Relaxed surfaces of CaAs2O6 (P-31m)

Miller indices refer to the conventional cell with roughly a = 4.8 Å, c = 5.1 Å. A slab's termination, or an adsorbate's site, needn't be the most stable one. Unless it was free, the lattice is the bulk crystal's, which may come from another functional.

A (10-12) slab with CO added as an adsorbate (16 As, 1 C, 8 Ca and 49 O atoms), relaxed in r2SCAN with the first 22 atoms held:
74
Lattice="9.6815 0 0 0 9.8126 0 0 0 23.3128" pbc="T T F"
O 3.082 3.883 6.115
O 7.914 3.892 6.129
O 1.903 1.088 6.25
O 6.747 1.088 6.25
As 2.237 2.695 6.899
As 7.069 2.697 6.903
O 3.938 9.249 6.922
O 8.78 9.252 6.926
Ca 2.39 5.859 7.257
Ca 7.234 5.878 7.253
O 1.529 8.323 7.416
O 6.371 8.322 7.413
O 0.936 3.472 7.582
O 5.756 3.457 7.58
As 2.469 0.091 7.724
As 7.31 0.093 7.725
O 3.101 1.851 8.189
O 7.938 1.855 8.192
O 4.272 6.892 8.276
O 9.115 6.896 8.278
As 0.017 8.696 8.385
As 4.858 8.693 8.381
O 0.959 0.434 8.731
O 5.798 0.431 8.727
O 3.358 9.328 9.229
O 8.196 9.329 9.231
O 1.528 5.643 9.287
O 6.369 5.638 9.281
Ca 4.912 2.543 9.49
Ca 0.071 2.55 9.485
O 3.903 4.761 9.811
O 8.747 4.764 9.807
As 4.831 6.342 9.965
As 9.67 6.346 9.964
O 0.598 8.043 10.017
O 5.44 8.04 10.013
O 1.807 3.489 10.782
O 6.659 3.482 10.77
As 2.421 5.186 10.833
As 7.261 5.181 10.83
O 3.348 6.768 10.988
O 8.186 6.766 10.986
Ca 2.341 8.985 11.302
Ca 7.177 8.972 11.31
O 0.881 5.892 11.512
O 5.724 5.882 11.511
O 3.892 2.206 11.559
O 8.743 2.191 11.558
O 6.294 1.277 12.048
O 1.459 1.283 12.069
As 2.394 2.839 12.411
As 7.241 2.827 12.398
O 2.972 4.638 12.519
O 7.831 4.624 12.507
O 4.144 9.69 12.613
O 8.999 9.668 12.599
As 4.788 1.632 13.055
As 9.627 1.618 13.066
O 1.495 8.059 13.213
O 6.292 8.056 13.219
O 0.881 3.202 13.384
O 5.732 3.2 13.363
Ca 0.015 5.648 13.535
Ca 4.832 5.712 13.565
O 3.321 2.288 13.867
O 8.154 2.268 13.862
As 0.184 8.825 13.889
As 5.007 8.854 13.911
O 0.508 0.621 14.542
O 5.359 0.651 14.54
O 9.018 7.634 14.667
O 4.153 7.692 14.718
C 4.426 4.256 15.872
O 4.331 3.578 16.76

A (10-12) slab with CO added as an adsorbate (16 As, 1 C, 8 Ca and 49 O atoms), relaxed in r2SCAN with the first 22 atoms held:
74
Lattice="9.6815 0 0 0 9.8126 0 0 0 23.3128" pbc="T T F"
O 3.082 3.883 6.115
O 7.914 3.892 6.129
O 1.903 1.088 6.25
O 6.747 1.088 6.25
As 2.237 2.695 6.899
As 7.069 2.697 6.903
O 3.938 9.249 6.922
O 8.78 9.252 6.926
Ca 2.39 5.859 7.257
Ca 7.234 5.878 7.253
O 1.529 8.323 7.416
O 6.371 8.322 7.413
O 0.936 3.472 7.582
O 5.756 3.457 7.58
As 2.469 0.091 7.724
As 7.31 0.093 7.725
O 3.101 1.851 8.189
O 7.938 1.855 8.192
O 4.272 6.892 8.276
O 9.115 6.896 8.278
As 0.017 8.696 8.385
As 4.858 8.693 8.381
O 0.958 0.434 8.73
O 5.798 0.431 8.729
O 3.357 9.327 9.229
O 8.197 9.33 9.231
O 1.529 5.643 9.287
O 6.37 5.638 9.281
Ca 0.073 2.55 9.485
Ca 4.91 2.545 9.488
O 3.904 4.762 9.808
O 8.747 4.762 9.81
As 4.83 6.343 9.96
As 9.672 6.346 9.968
O 0.598 8.044 10.018
O 5.441 8.04 10.012
O 1.816 3.485 10.776
O 6.651 3.485 10.777
As 2.42 5.184 10.835
As 7.263 5.182 10.828
O 3.349 6.766 10.988
O 8.186 6.767 10.985
Ca 2.341 8.975 11.307
Ca 7.182 8.979 11.305
O 0.883 5.887 11.516
O 5.724 5.887 11.506
O 3.9 2.195 11.562
O 8.736 2.202 11.559
O 1.456 1.278 12.053
O 6.298 1.282 12.067
As 2.398 2.83 12.405
As 7.235 2.837 12.408
O 2.987 4.628 12.514
O 7.816 4.634 12.514
O 4.154 9.674 12.607
O 8.99 9.684 12.61
As 4.787 1.623 13.069
As 9.629 1.628 13.058
O 1.472 8.065 13.221
O 6.319 8.053 13.211
O 0.889 3.199 13.371
O 5.724 3.205 13.381
Ca 4.854 5.671 13.53
Ca 9.676 5.689 13.568
O 3.315 2.272 13.867
O 8.159 2.282 13.866
As 0.176 8.849 13.906
As 5.019 8.832 13.897
O 0.515 0.647 14.542
O 5.354 0.627 14.545
O 4.173 7.645 14.683
O 9.004 7.682 14.707
C 9.136 4.291 15.884
O 8.946 3.657 16.789

A (10-12) slab with H2O added as an adsorbate (16 As, 8 Ca, 2 H and 49 O atoms), relaxed in r2SCAN with the first 22 atoms held:
75
Lattice="9.6815 0 0 0 9.8126 0 0 0 23.3128" pbc="T T F"
O 3.082 3.883 6.115
O 7.914 3.892 6.129
O 1.903 1.088 6.25
O 6.747 1.088 6.25
As 2.237 2.695 6.899
As 7.069 2.697 6.903
O 3.938 9.249 6.922
O 8.78 9.252 6.926
Ca 2.39 5.859 7.257
Ca 7.234 5.878 7.253
O 1.529 8.323 7.416
O 6.371 8.322 7.413
O 0.936 3.472 7.582
O 5.756 3.457 7.58
As 2.469 0.091 7.724
As 7.31 0.093 7.725
O 3.101 1.851 8.189
O 7.938 1.855 8.192
O 4.272 6.892 8.276
O 9.115 6.896 8.278
As 0.017 8.696 8.385
As 4.858 8.693 8.381
O 0.951 0.434 8.72
O 5.799 0.431 8.726
O 3.344 9.314 9.243
O 8.2 9.331 9.23
O 1.533 5.644 9.279
O 6.373 5.631 9.271
Ca 0.083 2.536 9.475
Ca 4.912 2.535 9.472
O 3.914 4.769 9.795
O 8.76 4.75 9.804
As 9.675 6.338 9.964
As 4.84 6.35 9.957
O 0.59 8.044 10.026
O 5.46 8.037 10.008
O 1.838 3.481 10.746
O 6.648 3.47 10.757
As 2.439 5.181 10.819
As 7.266 5.17 10.81
O 3.351 6.769 10.979
O 8.189 6.755 10.964
Ca 7.229 8.973 11.302
Ca 2.253 8.867 11.431
O 3.92 2.163 11.534
O 8.741 2.185 11.536
O 0.914 5.904 11.51
O 5.729 5.884 11.499
O 1.456 1.268 12.012
O 6.311 1.258 12.056
As 2.428 2.811 12.359
As 7.242 2.824 12.387
O 3.023 4.608 12.488
O 7.812 4.619 12.48
O 4.163 9.617 12.572
O 8.937 9.737 12.74
As 4.796 1.587 13.046
As 9.649 1.654 13.044
O 6.414 8.06 13.221
O 0.922 3.22 13.312
O 5.726 3.175 13.363
Ca 0.072 5.458 13.549
Ca 4.966 5.558 13.553
O 0.975 7.839 13.553
O 3.321 2.239 13.831
O 8.19 2.345 13.847
As 5.062 8.788 13.852
As 9.643 9.005 14.201
O 5.348 0.588 14.517
O 0.63 0.789 14.519
O 4.186 7.577 14.569
O 8.426 5.99 15.365
O 8.659 8.498 15.404
H 8.469 7.016 15.459
H 8.366 5.626 16.249

A (10-12) slab with H2O added as an adsorbate (16 As, 8 Ca, 2 H and 49 O atoms), relaxed in r2SCAN with the first 22 atoms held:
75
Lattice="9.6815 0 0 0 9.8126 0 0 0 23.3128" pbc="T T F"
O 3.082 3.883 6.115
O 7.914 3.892 6.129
O 1.903 1.088 6.25
O 6.747 1.088 6.25
As 2.237 2.695 6.899
As 7.069 2.697 6.903
O 3.938 9.249 6.922
O 8.78 9.252 6.926
Ca 2.39 5.859 7.257
Ca 7.234 5.878 7.253
O 1.529 8.323 7.416
O 6.371 8.322 7.413
O 0.936 3.472 7.582
O 5.756 3.457 7.58
As 2.469 0.091 7.724
As 7.31 0.093 7.725
O 3.101 1.851 8.189
O 7.938 1.855 8.192
O 4.272 6.892 8.276
O 9.115 6.896 8.278
As 0.017 8.696 8.385
As 4.858 8.693 8.381
O 0.96 0.433 8.73
O 5.8 0.43 8.73
O 3.36 9.33 9.226
O 8.2 9.334 9.228
O 1.511 5.647 9.288
O 6.362 5.643 9.296
Ca 0.057 2.549 9.473
Ca 4.913 2.547 9.481
O 3.891 4.764 9.789
O 8.74 4.769 9.821
As 4.825 6.342 9.973
As 9.657 6.352 9.98
O 0.596 8.045 10.024
O 5.433 8.042 10.019
O 1.789 3.469 10.742
O 6.65 3.489 10.768
As 2.404 5.17 10.81
As 7.253 5.19 10.847
O 3.338 6.754 10.995
O 8.172 6.775 10.984
Ca 2.375 8.988 11.29
Ca 7.195 8.991 11.288
O 3.888 2.163 11.528
O 8.729 2.159 11.542
O 0.882 5.896 11.536
O 5.707 5.886 11.539
O 1.455 1.259 12.039
O 6.297 1.286 12.043
As 2.39 2.805 12.363
As 7.232 2.829 12.39
O 2.984 4.579 12.448
O 7.836 4.606 12.507
O 9.062 9.621 12.571
O 4.2 9.67 12.604
As 4.787 1.63 13.048
As 9.623 1.603 13.042
O 6.439 8.146 13.237
O 0.879 3.173 13.346
O 1.668 8.193 13.308
O 5.714 3.209 13.353
Ca 0.066 5.479 13.612
Ca 4.677 5.627 13.57
O 3.308 2.274 13.833
O 8.153 2.257 13.846
As 0.239 8.831 13.889
As 5.111 8.876 13.896
H 2.18 6.933 14.355
O 0.486 0.636 14.543
O 5.372 0.681 14.54
O 9.133 7.595 14.643
O 4.279 7.699 14.707
O 2.166 6.016 14.763
H 2.248 6.185 15.708

A (10-12) slab with H2O added as an adsorbate (16 As, 8 Ca, 2 H and 49 O atoms), relaxed in r2SCAN with the first 22 atoms held:
75
Lattice="9.6815 0 0 0 9.8126 0 0 0 23.3128" pbc="T T F"
O 3.082 3.883 6.115
O 7.914 3.892 6.129
O 1.903 1.088 6.25
O 6.747 1.088 6.25
As 2.237 2.695 6.899
As 7.069 2.697 6.903
O 3.938 9.249 6.922
O 8.78 9.252 6.926
Ca 2.39 5.859 7.257
Ca 7.234 5.878 7.253
O 1.529 8.323 7.416
O 6.371 8.322 7.413
O 0.936 3.472 7.582
O 5.756 3.457 7.58
As 2.469 0.091 7.724
As 7.31 0.093 7.725
O 3.101 1.851 8.189
O 7.938 1.855 8.192
O 4.272 6.892 8.276
O 9.115 6.896 8.278
As 0.017 8.696 8.385
As 4.858 8.693 8.381
O 0.959 0.434 8.731
O 5.798 0.432 8.726
O 3.359 9.33 9.228
O 8.196 9.329 9.232
O 1.525 5.644 9.281
O 6.37 5.64 9.286
Ca 4.916 2.545 9.487
Ca 0.062 2.551 9.476
O 3.902 4.76 9.802
O 8.744 4.767 9.806
As 4.834 6.341 9.969
As 9.666 6.347 9.965
O 0.599 8.043 10.018
O 5.437 8.042 10.017
O 1.804 3.478 10.759
O 6.664 3.482 10.769
As 2.419 5.181 10.818
As 7.26 5.184 10.838
O 3.346 6.763 10.987
O 8.185 6.768 10.987
Ca 2.355 8.979 11.298
Ca 7.18 8.963 11.314
O 0.881 5.884 11.507
O 5.721 5.88 11.522
O 3.892 2.202 11.56
O 8.748 2.18 11.555
O 6.3 1.276 12.038
O 1.467 1.274 12.065
As 2.386 2.836 12.384
As 7.249 2.828 12.395
O 2.964 4.626 12.493
O 7.849 4.617 12.505
O 4.144 9.709 12.637
O 9.01 9.655 12.601
As 4.806 1.641 13.05
As 9.629 1.606 13.062
O 1.518 8.055 13.21
O 6.285 8.074 13.233
O 0.885 3.193 13.374
O 5.737 3.201 13.355
Ca 0.056 5.627 13.548
Ca 4.764 5.762 13.605
O 3.32 2.293 13.865
O 8.16 2.257 13.859
As 0.205 8.815 13.888
As 5.018 8.887 13.939
O 0.522 0.615 14.539
O 5.379 0.689 14.545
O 9.041 7.624 14.667
O 4.16 7.758 14.779
H 3.538 3.62 14.954
O 3.678 4.534 15.305
H 3.798 4.457 16.254

A (10-12) slab with H2O added as an adsorbate (16 As, 8 Ca, 2 H and 49 O atoms), relaxed in r2SCAN with the first 22 atoms held:
75
Lattice="9.6815 0 0 0 9.8126 0 0 0 23.3128" pbc="T T F"
O 3.082 3.883 6.115
O 7.914 3.892 6.129
O 1.903 1.088 6.25
O 6.747 1.088 6.25
As 2.237 2.695 6.899
As 7.069 2.697 6.903
O 3.938 9.249 6.922
O 8.78 9.252 6.926
Ca 2.39 5.859 7.257
Ca 7.234 5.878 7.253
O 1.529 8.323 7.416
O 6.371 8.322 7.413
O 0.936 3.472 7.582
O 5.756 3.457 7.58
As 2.469 0.091 7.724
As 7.31 0.093 7.725
O 3.101 1.851 8.189
O 7.938 1.855 8.192
O 4.272 6.892 8.276
O 9.115 6.896 8.278
As 0.017 8.696 8.385
As 4.858 8.693 8.381
O 0.961 0.433 8.732
O 5.799 0.431 8.728
O 3.361 9.332 9.225
O 8.199 9.333 9.228
O 1.519 5.648 9.302
O 6.351 5.642 9.283
Ca 4.895 2.544 9.477
Ca 0.072 2.553 9.478
O 3.895 4.769 9.822
O 8.734 4.764 9.79
As 9.663 6.346 9.978
As 4.816 6.35 9.978
O 0.588 8.046 10.026
O 5.439 8.042 10.02
O 6.63 3.466 10.74
O 1.806 3.494 10.772
As 2.41 5.194 10.85
As 7.244 5.167 10.807
O 3.332 6.777 10.984
O 8.173 6.754 10.992
Ca 2.356 8.996 11.285
Ca 7.22 8.991 11.291
O 3.885 2.166 11.544
O 8.729 2.157 11.529
O 0.864 5.893 11.545
O 5.722 5.892 11.532
O 1.456 1.289 12.046
O 6.293 1.259 12.04
As 2.388 2.833 12.393
As 7.231 2.802 12.362
O 7.826 4.575 12.445
O 2.992 4.611 12.511
O 4.218 9.627 12.567
O 9.05 9.661 12.609
As 4.778 1.606 13.043
As 9.627 1.625 13.051
O 1.63 8.172 13.25
O 5.72 3.174 13.347
O 6.506 8.205 13.311
O 0.869 3.21 13.356
Ca 4.907 5.477 13.612
Ca 9.526 5.599 13.576
O 3.31 2.264 13.848
O 8.147 2.271 13.834
As 5.069 8.834 13.888
As 0.286 8.873 13.904
H 7.019 6.945 14.301
O 5.314 0.639 14.545
O 0.528 0.684 14.547
O 4.283 7.594 14.639
O 7.026 6.036 14.729
O 9.146 7.685 14.71
H 7.126 6.238 15.665

A (10-12) slab (16 As, 8 Ca and 48 O atoms), relaxed in r2SCAN with the first 22 atoms held:
72
Lattice="9.6815 0 0 0 9.8126 0 0 0 23.3128" pbc="T T F"
O 3.082 3.883 6.115
O 7.914 3.892 6.129
O 1.903 1.088 6.25
O 6.747 1.088 6.25
As 2.237 2.695 6.899
As 7.069 2.697 6.903
O 3.938 9.249 6.922
O 8.78 9.252 6.926
Ca 2.39 5.859 7.257
Ca 7.234 5.878 7.253
O 1.529 8.323 7.416
O 6.371 8.322 7.413
O 0.936 3.472 7.582
O 5.756 3.457 7.58
As 2.469 0.091 7.724
As 7.31 0.093 7.725
O 3.101 1.851 8.189
O 7.938 1.855 8.192
O 4.272 6.892 8.276
O 9.115 6.896 8.278
As 0.017 8.696 8.385
As 4.858 8.693 8.381
O 0.959 0.434 8.731
O 5.798 0.431 8.728
O 3.358 9.328 9.228
O 8.197 9.33 9.23
O 1.528 5.642 9.287
O 6.37 5.638 9.282
Ca 0.071 2.55 9.488
Ca 4.911 2.544 9.492
O 3.905 4.761 9.809
O 8.748 4.763 9.812
As 4.83 6.344 9.961
As 9.671 6.347 9.966
O 0.598 8.043 10.017
O 5.441 8.04 10.012
O 1.812 3.488 10.781
O 6.654 3.487 10.778
As 2.422 5.185 10.833
As 7.262 5.183 10.83
O 3.347 6.767 10.985
O 8.187 6.767 10.986
Ca 2.343 8.985 11.305
Ca 7.182 8.983 11.306
O 0.883 5.89 11.513
O 5.723 5.888 11.509
O 3.894 2.198 11.565
O 8.736 2.199 11.563
O 1.453 1.284 12.065
O 6.293 1.283 12.063
As 2.394 2.834 12.412
As 7.235 2.833 12.41
O 2.981 4.635 12.518
O 7.821 4.634 12.517
O 4.153 9.677 12.609
O 8.992 9.677 12.606
As 4.783 1.625 13.071
As 9.624 1.624 13.069
O 1.487 8.066 13.213
O 6.325 8.061 13.215
O 0.881 3.207 13.379
O 5.722 3.206 13.378
Ca 0.012 5.661 13.54
Ca 4.855 5.668 13.538
O 3.313 2.279 13.871
O 8.154 2.279 13.869
As 0.18 8.835 13.895
As 5.022 8.836 13.898
O 0.508 0.631 14.545
O 5.353 0.633 14.545
O 4.175 7.648 14.681
O 9.015 7.644 14.674
